Relaxed structures from a DFT study of one Mn atom on free-standing pristine monolayer GaSe

They can include metastable forms and reference structures, such as a clean host or a free molecule. Learned potentials proposed many of the starting structures, and made any amorphous part.

A slab (32 Ga, 1 Mn and 32 Se atoms, net moment 1 μB), relaxed in r2SCAN+rVV10:
65
Lattice="15.0029 0 0 -7.5014 12.9929 0 0 0 19" pbc="T T F"
Se -0.01 4.355 6.632
Se 3.725 10.823 6.633
Se 1.889 1.057 6.666
Se 5.645 1.077 6.687
Se 13.127 1.083 6.731
Se 3.749 4.329 6.68
Se 7.501 4.33 6.672
Se -1.875 7.566 6.688
Se 1.873 7.58 6.677
Se 5.627 7.582 6.679
Se 9.391 7.565 6.686
Se -3.733 10.817 6.707
Se 0.012 10.833 6.688
Se 7.53 10.829 6.668
Se 9.439 1.113 6.831
Se 11.256 4.262 6.831
Ga 0.031 2.198 7.807
Ga 3.749 2.153 7.809
Ga 1.859 5.41 7.824
Ga 5.63 5.411 7.835
Ga -0.001 8.662 7.841
Ga 3.745 8.677 7.824
Ga 7.511 8.668 7.809
Ga 5.612 11.867 7.808
Ga 7.495 2.187 7.871
Ga -1.854 5.412 7.872
Ga 9.354 5.408 7.871
Ga -3.74 8.643 7.854
Ga -5.609 11.901 7.854
Ga -1.854 11.909 7.854
Ga 1.888 11.893 7.872
Ga 11.336 2.117 8.07
Ga -0.036 2.176 10.244
Ga 3.761 2.191 10.241
Ga 7.484 8.639 10.241
Ga 5.597 11.936 10.245
Ga 7.459 2.189 10.291
Ga -1.87 5.405 10.302
Ga 1.843 5.406 10.255
Ga 5.62 5.417 10.269
Ga 9.334 5.439 10.291
Ga -3.733 8.626 10.286
Ga -0.002 8.663 10.274
Ga 3.74 8.692 10.255
Ga -5.522 11.851 10.29
Ga -1.836 11.911 10.285
Ga 1.885 11.91 10.302
Ga 11.304 2.135 10.552
Se 5.589 1.09 11.439
Se 0.006 4.303 11.447
Se 3.731 4.336 11.414
Se 1.879 7.576 11.41
Se 5.611 7.593 11.415
Se 9.352 7.607 11.44
Se -3.675 10.783 11.449
Se 3.777 10.834 11.447
Se 1.984 1.003 11.529
Se 9.271 1.076 11.459
Se 7.469 4.349 11.463
Se 11.204 4.426 11.459
Se -1.855 7.567 11.453
Se 0.021 10.816 11.453
Se 7.625 10.773 11.527
Mn 14.564 0.253 11.652
Se 12.674 1.345 12.368

A slab (32 Ga, 1 Mn and 32 Se atoms, net moment 1 μB), relaxed in r2SCAN+rVV10:
65
Lattice="15.0029 0 0 -7.5014 12.9929 0 0 0 19" pbc="T T F"
Se 1.978 0.996 6.813
Se -0.025 4.426 6.866
Se 13.071 1.047 6.981
Se 5.617 7.567 7.047
Se 9.356 7.562 7.048
Se 0.004 10.821 7.039
Se 5.642 1.07 7.054
Se 9.399 1.086 7.112
Se 3.721 4.324 7.114
Se 7.49 4.329 7.053
Se 11.251 4.31 7.137
Se -1.886 7.56 7.097
Se 1.866 7.577 7.086
Se -3.753 10.805 7.063
Se 3.76 10.836 7.107
Se 7.474 10.825 7.106
Ga 0.063 2.162 7.802
Ga 3.706 2.119 8.176
Ga 7.495 2.17 8.22
Ga -1.84 5.383 8.238
Ga 1.803 5.376 8.224
Ga 5.624 5.413 8.228
Ga 9.351 5.412 8.237
Ga -3.779 8.641 8.215
Ga 3.753 8.648 8.222
Ga 7.487 8.637 8.225
Ga -0.006 8.673 8.226
Ga -5.624 11.935 8.177
Ga -1.865 11.896 8.206
Ga 1.858 11.898 8.24
Ga 11.286 2.141 8.288
Ga 5.622 11.943 8.275
Ga 0.828 2.615 10.034
Ga 3.718 2.163 10.627
Ga 7.477 2.168 10.64
Ga 3.742 8.648 10.64
Ga -3.789 8.653 10.632
Ga -5.645 11.899 10.628
Ga -1.876 11.899 10.637
Ga 11.27 2.129 10.734
Ga -1.873 5.411 10.694
Ga 1.821 5.369 10.681
Ga 5.63 5.421 10.658
Ga 9.347 5.412 10.667
Ga 7.48 8.637 10.656
Ga -0.012 8.676 10.655
Ga 1.847 11.897 10.67
Ga 5.603 11.951 10.721
Se 5.617 1.075 11.778
Se 9.319 1.083 11.803
Se 3.742 4.32 11.786
Se 7.482 4.321 11.827
Se 11.235 4.333 11.814
Se -1.917 7.607 11.784
Se 1.872 7.591 11.787
Se 5.608 7.574 11.827
Se 9.357 7.574 11.825
Se -3.769 10.811 11.768
Se -0.025 10.824 11.835
Se 3.725 10.789 11.799
Se 7.499 10.818 11.792
Se 2.027 0.948 11.976
Se 12.848 0.922 12.146
Se -0.047 4.636 12.132
Mn -0.095 2.196 12.187

A slab (32 Ga, 1 Mn and 32 Se atoms, net moment 3 μB), relaxed in r2SCAN+rVV10:
65
Lattice="15.0029 0 0 -7.5014 12.9929 0 0 0 19" pbc="T T F"
Se 1.903 1.1 6.225
Se 5.663 1.091 6.188
Se 9.391 1.089 6.184
Se 13.15 1.101 6.224
Se 0.027 4.345 6.224
Se 7.529 4.348 6.197
Se 3.775 4.361 6.188
Se 11.281 4.363 6.185
Se -1.848 7.596 6.209
Se 1.902 7.596 6.21
Se 5.638 7.59 6.184
Se 9.418 7.591 6.185
Se -3.726 10.846 6.224
Se 0.027 10.844 6.21
Se 3.78 10.846 6.226
Se 7.527 10.839 6.224
Ga 0.025 2.178 7.368
Ga 3.8 2.195 7.362
Ga 7.529 2.179 7.353
Ga 11.252 2.197 7.361
Ga -1.858 5.432 7.365
Ga 1.911 5.432 7.366
Ga 5.651 5.432 7.353
Ga 9.407 5.432 7.352
Ga 7.528 8.648 7.362
Ga -3.727 8.67 7.365
Ga 0.027 8.678 7.372
Ga 3.781 8.669 7.366
Ga -5.604 11.927 7.368
Ga -1.842 11.934 7.366
Ga 1.896 11.934 7.366
Ga 5.657 11.929 7.37
Ga 0.026 2.193 9.802
Ga 3.808 2.2 9.805
Ga 7.531 2.183 9.784
Ga 11.255 2.197 9.806
Ga -1.862 5.434 9.797
Ga 1.915 5.434 9.798
Ga 5.655 5.433 9.784
Ga 9.404 5.431 9.784
Ga -3.728 8.666 9.797
Ga 0.027 8.679 9.805
Ga 3.783 8.666 9.798
Ga 7.53 8.65 9.807
Ga -5.59 11.921 9.802
Ga -1.839 11.936 9.798
Ga 1.894 11.938 9.798
Ga 5.646 11.923 9.804
Se 7.529 4.348 10.943
Se 1.87 1.081 10.998
Se 5.67 1.104 10.96
Se 9.389 1.104 10.961
Se 13.195 1.077 11.007
Se 0.027 4.352 10.954
Se 3.79 4.36 10.96
Se 11.268 4.36 10.96
Se -1.853 7.593 10.962
Se 1.907 7.593 10.962
Se 5.649 7.581 10.961
Se 9.408 7.58 10.96
Se -3.72 10.842 10.954
Se 0.027 10.85 10.962
Se 3.774 10.842 10.954
Se 7.53 10.891 11.007
Mn 0.037 0.023 12.816

A slab (32 Ga, 1 Mn and 32 Se atoms, net moment 1 μB), relaxed in r2SCAN+rVV10:
65
Lattice="15.0029 0 0 -7.5014 12.9929 0 0 0 19" pbc="T T F"
Se 1.846 1.067 6.573
Se 5.605 1.065 7.119
Se 9.347 1.07 7.138
Se 13.088 1.065 7.12
Se -0.033 4.324 7.119
Se 3.724 4.323 7.119
Se 7.475 4.317 7.122
Se 11.219 4.317 7.121
Se -1.909 7.561 7.137
Se 1.845 7.559 7.132
Se 5.599 7.561 7.138
Se 9.347 7.559 7.121
Se -3.774 10.804 7.119
Se -0.033 10.813 7.132
Se 3.724 10.813 7.131
Se 7.465 10.804 7.12
Ga 0.091 2.08 8.089
Ga 3.6 2.079 8.09
Ga -5.655 12.033 8.088
Ga 7.466 2.158 8.288
Ga 11.227 2.159 8.289
Ga -1.911 5.388 8.288
Ga 1.846 5.389 8.287
Ga 5.601 5.388 8.288
Ga 9.347 5.398 8.285
Ga -3.792 8.645 8.288
Ga -0.029 8.646 8.287
Ga 3.72 8.646 8.287
Ga 7.482 8.645 8.289
Ga -1.913 11.899 8.287
Ga 1.846 11.893 8.287
Ga 5.603 11.898 8.287
Mn 1.844 1.066 9.505
Ga 7.467 2.159 10.715
Ga 11.226 2.159 10.716
Ga -1.912 5.389 10.715
Ga 1.845 5.39 10.716
Ga 5.602 5.389 10.716
Ga 9.347 5.398 10.718
Ga -3.792 8.645 10.715
Ga -0.029 8.646 10.717
Ga 3.72 8.646 10.717
Ga 7.481 8.645 10.716
Ga -1.912 11.897 10.716
Ga 1.845 11.893 10.717
Ga 5.603 11.898 10.717
Ga 0.087 2.081 10.915
Ga 3.602 2.08 10.914
Ga -5.657 12.029 10.915
Se 5.605 1.064 11.884
Se 9.346 1.07 11.867
Se 13.086 1.064 11.887
Se -0.033 4.324 11.885
Se 3.723 4.324 11.884
Se 7.475 4.317 11.883
Se 11.219 4.317 11.883
Se -1.909 7.561 11.867
Se 1.845 7.559 11.873
Se 5.599 7.561 11.867
Se 9.347 7.559 11.883
Se -3.774 10.803 11.885
Se -0.033 10.813 11.873
Se 3.724 10.813 11.872
Se 7.464 10.803 11.886
Se 1.844 1.066 12.427

A slab (32 Ga, 1 Mn and 32 Se atoms, net moment 1 μB), relaxed in r2SCAN+rVV10:
65
Lattice="15.0029 0 0 -7.5014 12.9929 0 0 0 19" pbc="T T F"
Se 2.019 1.23 6.78
Se 7.442 10.624 6.772
Se 5.663 1.106 7.134
Se 9.423 1.072 7.118
Se 7.527 4.315 7.103
Se 11.284 4.295 7.118
Se 0.001 4.398 7.132
Se 9.376 7.533 7.131
Se -1.913 7.623 7.121
Se 1.85 7.593 7.095
Se -0.058 10.837 7.121
Se 3.693 10.793 7.131
Se 13.232 1.022 7.214
Se 3.769 4.339 7.162
Se 5.626 7.556 7.159
Se -3.926 10.927 7.286
Ga -5.995 12.117 8.083
Ga 0.264 2.229 8.165
Ga 5.706 11.649 8.161
Ga 3.741 2.136 8.264
Ga 11.31 2.131 8.286
Ga 7.549 2.167 8.282
Ga 5.663 5.391 8.29
Ga 9.399 5.37 8.281
Ga -1.903 5.452 8.284
Ga 1.897 5.457 8.285
Ga 3.724 8.621 8.283
Ga -3.807 8.687 8.291
Ga -0.023 8.674 8.279
Ga 7.52 8.683 8.259
Ga -1.927 11.945 8.292
Ga 1.828 11.913 8.284
Mn 14.637 0.211 9.493
Ga 3.742 2.138 10.739
Ga 11.31 2.131 10.709
Ga 7.55 2.167 10.714
Ga 5.664 5.393 10.706
Ga 9.399 5.371 10.713
Ga -1.902 5.452 10.711
Ga 1.897 5.456 10.712
Ga 3.724 8.621 10.71
Ga -3.808 8.69 10.703
Ga -0.023 8.675 10.715
Ga 7.521 8.684 10.734
Ga -1.928 11.946 10.704
Ga 1.828 11.914 10.71
Ga 0.267 2.221 10.836
Ga 5.708 11.651 10.831
Ga -5.999 12.131 10.914
Se -3.93 10.931 11.706
Se 13.232 1.021 11.781
Se 3.77 4.342 11.837
Se 5.627 7.559 11.834
Se 5.666 1.105 11.865
Se 9.424 1.072 11.877
Se 7.528 4.316 11.893
Se 11.285 4.295 11.877
Se 0.001 4.395 11.862
Se 9.376 7.534 11.862
Se -1.914 7.624 11.873
Se 1.851 7.593 11.899
Se -0.058 10.837 11.874
Se 3.695 10.793 11.861
Se 2.023 1.236 12.228
Se 7.445 10.627 12.219

A slab (32 Ga, 1 Mn and 32 Se atoms, net moment 1 μB), relaxed in r2SCAN+rVV10:
65
Lattice="15.0029 0 0 -7.5014 12.9929 0 0 0 19" pbc="T T F"
Se 1.956 1.01 6.829
Se -0.023 4.448 6.817
Se 13.069 1.051 6.962
Se 7.488 4.331 7.028
Se 1.869 7.592 7.045
Se 5.619 7.571 7.029
Se 9.353 7.568 7.027
Se -0.001 10.83 7.018
Se 5.628 1.074 7.053
Se 9.393 1.088 7.089
Se 3.728 4.317 7.092
Se 11.243 4.31 7.099
Se -1.892 7.578 7.056
Se -3.765 10.821 7.064
Se 3.763 10.843 7.09
Se 7.48 10.834 7.106
Ga 0.04 2.199 7.79
Ga 3.694 2.123 8.184
Ga 7.492 2.174 8.201
Ga -1.848 5.396 8.182
Ga 1.811 5.392 8.173
Ga 5.625 5.414 8.206
Ga 9.349 5.414 8.209
Ga -3.781 8.646 8.195
Ga 7.487 8.64 8.212
Ga -0.007 8.678 8.194
Ga 3.752 8.653 8.2
Ga -5.631 11.95 8.196
Ga -1.867 11.899 8.199
Ga 1.857 11.901 8.219
Ga 11.281 2.145 8.261
Ga 5.622 11.95 8.264
Ga 0.807 2.639 10.027
Ga 3.696 2.154 10.638
Ga 7.479 2.167 10.619
Ga -1.885 5.406 10.634
Ga 1.845 5.378 10.626
Ga 5.634 5.418 10.637
Ga 9.345 5.41 10.64
Ga -3.782 8.642 10.613
Ga 3.74 8.642 10.619
Ga 7.483 8.638 10.642
Ga -0.011 8.671 10.624
Ga -1.872 11.897 10.628
Ga 1.848 11.895 10.649
Ga 11.272 2.128 10.707
Ga -5.635 11.911 10.65
Ga 5.602 11.947 10.71
Se 5.625 1.076 11.763
Se 9.323 1.082 11.779
Se 3.741 4.328 11.767
Se 7.486 4.321 11.806
Se 11.239 4.335 11.781
Se -1.906 7.586 11.755
Se 1.866 7.58 11.761
Se 5.608 7.571 11.806
Se 9.36 7.569 11.805
Se -3.756 10.792 11.759
Se -0.02 10.815 11.815
Se 3.722 10.781 11.78
Se 7.496 10.815 11.786
Se -0.042 4.569 12.017
Se 2.08 0.916 12.053
Se 12.842 0.919 12.129
Mn -0.054 2.116 12.183

A slab (32 Ga and 32 Se atoms), relaxed in r2SCAN+rVV10:
64
Lattice="15.0029 0 0 -7.5014 12.9929 0 0 0 19" pbc="T T F"
Se 1.846 1.067 7.126
Se 5.595 1.067 7.124
Se 9.347 1.067 7.126
Se 13.098 1.067 7.126
Se -0.03 4.315 7.125
Se 3.72 4.314 7.124
Se 7.471 4.315 7.126
Se 11.222 4.315 7.126
Se -1.906 7.563 7.126
Se 1.845 7.563 7.126
Se 5.596 7.563 7.127
Se 9.347 7.563 7.125
Se -3.781 10.811 7.125
Se -0.03 10.811 7.126
Se 3.721 10.811 7.126
Se 7.472 10.812 7.126
Ga -0.029 2.15 8.283
Ga 3.72 2.149 8.284
Ga 7.47 2.149 8.283
Ga 11.222 2.149 8.284
Ga -1.905 5.397 8.283
Ga 1.846 5.396 8.283
Ga 5.595 5.397 8.284
Ga 9.347 5.398 8.283
Ga -3.781 8.646 8.283
Ga -0.03 8.646 8.284
Ga 3.721 8.646 8.284
Ga 7.472 8.646 8.284
Ga -5.655 11.895 8.283
Ga -1.906 11.895 8.283
Ga 1.846 11.894 8.284
Ga 5.597 11.894 8.284
Ga 3.722 2.15 10.714
Ga 7.471 2.149 10.715
Ga 11.222 2.149 10.716
Ga -0.033 2.15 10.715
Ga -1.905 5.397 10.715
Ga 1.845 5.397 10.715
Ga 5.596 5.397 10.715
Ga 9.347 5.398 10.715
Ga -3.781 8.646 10.715
Ga -0.03 8.646 10.715
Ga 3.721 8.645 10.715
Ga 7.471 8.646 10.716
Ga -5.657 11.891 10.715
Ga -1.906 11.894 10.715
Ga 1.845 11.894 10.715
Ga 5.597 11.894 10.716
Se 1.844 1.066 11.869
Se 5.596 1.066 11.873
Se 9.346 1.066 11.874
Se 13.096 1.066 11.876
Se -0.03 4.315 11.874
Se 3.72 4.314 11.873
Se 7.471 4.315 11.873
Se 11.222 4.315 11.873
Se -1.905 7.563 11.873
Se 1.845 7.563 11.873
Se 5.596 7.563 11.874
Se 9.347 7.563 11.873
Se -3.781 10.811 11.874
Se -0.03 10.811 11.873
Se 3.721 10.811 11.872
Se 7.47 10.81 11.875
